Relaxed point defects in HgBe2Te3 (I-4m2)

Each is one defect in a periodic cell, named by the atoms that it adds and removes. Nearby atoms may have rearranged, and its site needn't be the most stable one. Unless it was free, the lattice is the bulk crystal's, which may come from another functional.

One interstitial H atom (Be18HHg9Te27, charge +1), loosely relaxed in r2SCAN:
55
Lattice="12.4916 0 0 0 12.4916 0 6.2458 6.2458 9.1681" pbc="T T T"
Hg 8.52 0.22 0.049
Hg 8.534 4.394 0.046
Hg 4.391 8.563 0.022
Hg 8.543 8.555 0.025
Hg 4.426 0.226 0.054
Hg 4.447 4.4 0.058
H 12.415 3.578 1.551
Te 4.05 2.193 1.926
Te 8.196 2.201 1.925
Te 4.036 6.365 1.914
Te 8.191 6.359 1.917
Te 12.361 6.37 1.9
Te 4.046 10.526 1.911
Te 8.198 10.521 1.914
Te 12.372 10.557 1.904
Te 12.368 1.964 2.055
Be 6.111 6.187 3.234
Be 10.258 6.174 3.217
Be 14.463 6.175 3.219
Be 6.119 10.358 3.233
Be 10.276 10.36 3.216
Be 14.467 10.351 3.221
Be 6.121 14.52 3.254
Be 10.207 14.51 3.308
Be 14.534 14.488 3.315
Te 6.188 4.12 4.616
Te 10.356 4.114 4.613
Te 14.518 4.11 4.615
Te 6.18 8.276 4.599
Te 10.373 8.277 4.582
Te 14.514 8.273 4.594
Te 6.187 12.436 4.618
Te 10.365 12.432 4.614
Te 14.528 12.414 4.632
Be 8.257 8.201 5.94
Be 4.109 8.209 5.966
Be 12.436 8.2 5.981
Be 4.107 12.38 5.994
Be 8.281 12.372 5.959
Be 12.438 12.365 6.011
Be 4.113 16.535 5.988
Be 8.262 16.537 5.982
Be 12.434 16.532 5.998
Te 8.524 10.278 7.242
Te 8.487 6.143 7.268
Te 12.602 6.126 7.303
Te 16.715 6.139 7.299
Te 12.608 10.273 7.306
Te 16.723 10.298 7.301
Te 8.447 14.452 7.292
Te 12.598 14.452 7.307
Te 16.759 14.462 7.31
Hg 6.487 11.079 8.84
Hg 6.442 6.386 9.054
Hg 6.47 14.873 9.148

One interstitial H atom (Be18HHg9Te27, charge -1), loosely relaxed in r2SCAN:
55
Lattice="12.4916 0 0 0 12.4916 0 6.2458 6.2458 9.1681" pbc="T T T"
Hg 4.443 8.57 0.037
Hg 0.29 4.274 0.169
Te 3.973 2.14 1.816
Te 8.067 2.22 1.763
Te 4.1 6.353 1.878
Te 8.264 6.372 1.868
Te 12.427 6.442 1.864
Te 4.074 10.566 1.883
Te 8.259 10.558 1.893
Te 12.401 10.635 1.894
Te 12.275 2.181 1.984
Be 6.027 14.484 3.097
Be 6.182 6.183 3.185
Be 14.489 6.229 3.196
Be 10.356 6.253 3.174
Be 6.155 10.357 3.194
Be 10.343 10.367 3.212
Be 14.47 10.375 3.194
Be 14.412 14.548 3.172
Be 9.518 14.581 3.718
Te 6.183 4.057 4.487
Te 14.562 4.139 4.557
Te 10.481 4.208 4.57
Te 6.242 8.271 4.566
Te 10.406 8.299 4.586
Te 14.569 8.305 4.574
Te 6.206 12.434 4.574
Te 14.537 12.464 4.589
H 8.39 14.618 4.578
Te 10.323 12.412 4.659
Be 8.356 15.75 5.429
Be 4.139 4.08 5.933
Be 12.52 4.091 5.971
Be 8.327 8.144 5.975
Be 4.148 8.208 5.954
Be 12.493 8.222 5.953
Be 8.258 12.253 6.049
Be 4.132 12.382 5.958
Be 12.447 12.406 5.965
Te 8.43 6.001 7.157
Te 16.893 6.139 7.254
Te 12.697 6.161 7.29
Te 8.417 10.2 7.328
Te 12.626 10.325 7.27
Te 16.829 10.301 7.267
Te 12.631 14.493 7.278
Te 16.824 14.49 7.255
Te 8.472 14.296 7.382
Hg 10.523 6.507 8.978
Hg 14.975 6.491 9.146
Hg 14.84 10.679 9.109
Hg 6.836 6.829 9.151
Hg 10.631 10.599 9.16
Hg 14.866 14.852 9.154
Hg 6.508 14.971 9.164

One interstitial H atom (Be18HHg9Te27, atomic moments summing to 0.6 μB), loosely relaxed in r2SCAN:
55
Lattice="12.4916 0 0 0 12.4916 0 6.2458 6.2458 9.1681" pbc="T T T"
Hg 4.401 0.24 0.045
Hg 8.545 0.232 0.042
Hg 4.4 4.417 0.02
Hg 8.617 4.416 0.007
Hg 8.564 8.549 0.025
Hg 0.229 8.588 0.022
Hg 4.375 8.554 0.026
H 12.392 3.358 1.099
Te 4.035 2.21 1.924
Te 8.206 2.216 1.916
Te 4.036 6.361 1.923
Te 8.215 6.355 1.914
Te 4.033 10.526 1.912
Te 8.204 10.523 1.908
Te 12.362 10.539 1.92
Te 12.379 6.437 1.978
Te 12.367 1.871 2.171
Be 6.123 6.199 3.223
Be 10.292 6.198 3.233
Be 14.446 6.198 3.243
Be 6.117 10.367 3.222
Be 10.279 10.353 3.232
Be 14.446 10.35 3.232
Be 6.12 14.535 3.23
Be 10.204 14.503 3.319
Be 14.516 14.488 3.32
Te 6.189 4.13 4.61
Te 10.353 4.117 4.62
Te 14.52 4.115 4.624
Te 6.187 8.287 4.594
Te 10.352 8.276 4.609
Te 14.515 8.28 4.615
Te 10.333 12.428 4.635
Te 14.527 12.415 4.641
Te 6.184 12.458 4.593
Be 4.1 8.228 5.965
Be 8.263 8.231 5.961
Be 12.427 8.209 5.991
Be 4.106 12.379 5.979
Be 8.259 12.389 5.967
Be 12.426 12.361 6.008
Be 4.108 16.546 5.993
Be 12.43 16.529 6.002
Be 8.266 16.556 5.987
Te 8.515 10.325 7.214
Te 16.772 10.314 7.243
Te 12.597 6.127 7.311
Te 8.458 6.162 7.28
Te 16.741 6.155 7.295
Te 12.62 10.28 7.318
Te 12.595 14.448 7.317
Te 8.432 14.476 7.291
Te 16.769 14.465 7.297
Hg 6.514 10.888 9.006
Hg 6.452 6.457 9.121
